Relaxed surfaces of Sr4Zn3Ge (Pmm2)

Miller indices refer to the conventional cell with roughly a = 4.5 Å, b = 4.7 Å, c = 11.9 Å. A slab's termination, or an adsorbate's site, needn't be the most stable one. Unless it was free, the lattice is the bulk crystal's, which may come from another functional.

A (001) slab (1 Ge, 4 Sr and 3 Zn atoms), relaxed in RPBE with the first 4 atoms held:
8
Lattice="4.5448 0 0 0 4.7598 0 0 0 24.8369" pbc="T T F"
Sr 0 2.38 6.578
Zn 2.272 0 7.658
Zn 0 0 8.937
Sr 2.272 2.38 10.045
Sr 0 0 12.598
Ge 2.272 2.38 13.426
Zn 0 2.38 14.902
Sr 2.272 0 15.871

A (001) slab with N added as an adsorbate (2 Ge, 1 N, 8 Sr and 6 Zn atoms), relaxed in RPBE with the first 8 atoms held:
17
Lattice="4.5448 4.7598 0 -4.5448 4.7598 0 0 0 24.8369" pbc="T T F"
Sr 0 2.38 6.578
Sr 0 7.14 6.578
Zn -2.272 4.76 7.658
Zn 2.272 4.76 7.658
Zn 0 0 8.937
Zn 0 4.76 8.937
Sr -2.272 2.38 10.045
Sr 2.272 2.38 10.045
Sr -0.003 4.76 12.562
Sr 4.541 4.76 12.658
Ge 2.27 2.38 13.447
Ge 2.27 7.14 13.447
Zn -0.003 2.715 14.831
Zn -0.003 6.805 14.831
N -0.003 4.76 15.298
Sr -2.304 4.76 15.77
Sr 2.297 4.76 15.769

A (001) slab with N added as an adsorbate (2 Ge, 1 N, 8 Sr and 6 Zn atoms), relaxed in RPBE with the first 10 atoms held:
17
Lattice="4.5448 4.7598 0 -4.5448 4.7598 0 0 0 24.8369" pbc="T T F"
Sr -2.272 4.76 6.446
Sr 2.272 4.76 6.446
Zn 0 2.38 7.414
Zn 0 7.14 7.414
Ge -2.272 2.38 8.892
Ge 2.272 2.38 8.892
Sr 0 0 9.728
Sr 0 4.76 9.728
Sr -2.272 2.38 12.292
Sr 2.272 2.38 12.292
Zn -0.004 4.758 13.277
Zn 4.542 4.762 13.277
Zn 2.267 4.509 14.711
Zn -2.278 5.013 14.712
N 2.265 2.381 14.884
Sr -0.002 2.381 15.701
Sr -0.012 7.141 15.697
